Relaxed crystal structures

PdTl (P63/mmc), relaxed in r2SCAN:
{"group": "P6_3/mmc", "cell": {"a": 4.226, "c": 5.6}, "sites": [["Pd", "2a", 0, 0, 0], ["Tl", "2c", "1/3", "2/3", 0.25]]}

RhSn (P63/mmc), relaxed in r2SCAN:
{"group": "P6_3/mmc", "cell": {"a": 3.915, "c": 5.738}, "sites": [["Rh", "2a", 0, 0, 0], ["Sn", "2c", "1/3", "2/3", 0.25]]}

RhSi (P63/mmc), relaxed in r2SCAN:
{"group": "P6_3/mmc", "cell": {"a": 3.514, "c": 5.462}, "sites": [["Rh", "2a", 0, 0, 0], ["Si", "2c", "1/3", "2/3", 0.25]]}
